Relaxed point defects in Y2GeAl (P21/m)

Each is one defect in a periodic cell, named by the atoms that it adds and removes. Nearby atoms may have rearranged, and its site needn't be the most stable one. Unless it was free, the lattice is the bulk crystal's, which may come from another functional.

One Y vacancy (Al12Ge12Y23, net moment 4.2 μB), relaxed in r2SCAN:
47
Lattice="5.8628 -8.0077 0.018 -2.5923 -8.0077 8.1325 -11.7257 -8.0077 -0.036" pbc="T T T"
Y -4.369 -13.021 0.526
Y -10.226 -9.005 0.508
Y -4.316 -8.993 0.529
Y 1.428 -8.958 0.498
Y -4.315 -5.029 0.521
Y 1.439 -5.036 0.511
Ge -7.231 -13.014 1.667
Ge -1.335 -13.018 1.71
Ge -7.199 -9.028 1.687
Ge -1.381 -9.036 1.712
Ge 4.495 -8.998 1.705
Ge -1.375 -4.959 1.712
Al -8.78 -15.007 2.285
Al -2.874 -15.029 2.348
Al -8.754 -11.017 2.311
Al -2.872 -11.042 2.349
Al 2.975 -10.972 2.34
Al -2.805 -6.999 2.306
Y -5.803 -15.013 3.412
Y -5.771 -11.067 3.45
Y -11.627 -10.973 3.439
Y 0.097 -10.989 3.447
Y -5.729 -7.017 3.404
Y 0.085 -6.996 3.488
Y -8.552 -16.991 4.659
Y -2.679 -16.997 4.685
Y -2.675 -13.06 4.702
Y -8.557 -13.03 4.652
Y 3.191 -12.999 4.676
Y -2.671 -9.005 4.662
Al -5.574 -16.969 5.833
Al -5.583 -13.061 5.838
Al -11.446 -13.006 5.777
Al 0.31 -12.99 5.782
Al -5.563 -9.032 5.765
Al 0.281 -9.009 5.81
Ge -7.106 -18.999 6.417
Ge -12.968 -15.013 6.399
Ge -7.162 -15.015 6.402
Ge -1.141 -15.013 6.362
Ge -7.108 -11.009 6.413
Ge -1.248 -11.027 6.428
Y -4.095 -19.057 7.604
Y -9.948 -19.019 7.575
Y -9.952 -15.018 7.582
Y 1.771 -15.014 7.592
Y -4.092 -10.972 7.589

One Al vacancy (Al11Ge12Y24, net moment 4.7 μB), relaxed in r2SCAN:
47
Lattice="5.8628 -8.0077 0.018 -2.5923 -8.0077 8.1325 -11.7257 -8.0077 -0.036" pbc="T T T"
Y -4.388 -9.008 0.53
Y 1.498 -8.993 0.518
Y -4.381 -4.989 0.525
Y 1.485 -5.022 0.519
Y -4.324 -13.001 0.599
Y -10.203 -9.051 0.571
Ge -7.206 -13.043 1.687
Ge -1.374 -12.977 1.719
Ge -7.253 -9.04 1.693
Ge -1.349 -8.972 1.687
Ge 4.518 -9.025 1.724
Ge -1.355 -5.002 1.686
Al -8.749 -15.03 2.315
Al -8.731 -11.077 2.302
Al -2.85 -10.952 2.323
Al 2.979 -11.009 2.349
Al -2.883 -6.992 2.331
Y -11.64 -11.032 3.44
Y -5.773 -11.009 3.428
Y -5.816 -7 3.368
Y -5.818 -15.033 3.459
Y 0.095 -10.992 3.46
Y 0.089 -7.001 3.475
Y -2.709 -17.056 4.612
Y -2.704 -12.957 4.622
Y -8.558 -17.029 4.674
Y -8.563 -13.025 4.672
Y 3.178 -13.026 4.704
Y -2.682 -8.985 4.688
Al -5.579 -17.026 5.783
Al -11.435 -13.032 5.802
Al -5.581 -13.006 5.766
Al 0.282 -13.031 5.783
Al -5.583 -8.985 5.754
Al 0.291 -8.998 5.831
Ge -7.106 -19.035 6.447
Ge -7.116 -15.015 6.419
Ge -1.301 -15.012 6.359
Ge -7.118 -11 6.397
Ge -1.246 -11.01 6.439
Ge -12.957 -15.02 6.494
Y -9.949 -19.043 7.582
Y -4.085 -19.011 7.594
Y -4.098 -15 7.56
Y 1.782 -15.027 7.614
Y -4.102 -10.998 7.576
Y -9.94 -15.019 7.662

One Ge vacancy (Al12Ge11Y24, net moment 4 μB), relaxed in r2SCAN:
47
Lattice="5.8628 -8.0077 0.018 -2.5923 -8.0077 8.1325 -11.7257 -8.0077 -0.036" pbc="T T T"
Y -4.37 -13.002 0.529
Y -10.234 -9.013 0.508
Y -4.369 -9.025 0.531
Y -4.375 -4.995 0.526
Y 1.498 -9.015 0.554
Y 1.504 -4.995 0.556
Ge -7.214 -13.009 1.659
Ge -1.357 -13.004 1.705
Ge -7.215 -9.009 1.692
Ge -1.333 -9.01 1.707
Ge 4.511 -9.018 1.695
Ge -1.334 -5.002 1.712
Al -8.733 -15.015 2.341
Al -2.883 -15.013 2.333
Al -8.742 -11.008 2.312
Al -2.88 -11.005 2.334
Al 2.98 -11.015 2.347
Al -2.882 -7.007 2.3
Y -5.761 -15.016 3.412
Y -11.639 -10.998 3.441
Y -5.764 -7.006 3.438
Y -5.78 -11.024 3.453
Y 0.091 -11.012 3.471
Y 0.102 -7.004 3.465
Y -8.565 -12.975 4.647
Y -8.559 -17.043 4.651
Y -2.692 -17.019 4.68
Y -2.69 -13.009 4.682
Y 3.17 -13.011 4.682
Y -2.687 -9.01 4.667
Al -5.578 -17.002 5.78
Al -11.454 -13.012 5.776
Al -5.597 -13.046 5.781
Al 0.289 -13.014 5.803
Al -5.584 -9.009 5.784
Al 0.281 -8.999 5.811
Ge -7.113 -19.012 6.419
Ge -12.993 -15.013 6.407
Ge -7.101 -11.014 6.418
Ge -1.252 -11.013 6.439
Ge -1.245 -15.012 6.451
Y -9.957 -18.994 7.567
Y -4.103 -19.015 7.584
Y -9.998 -15.01 7.596
Y -4.066 -15.012 7.598
Y 1.769 -15.021 7.607
Y -4.113 -11.042 7.579
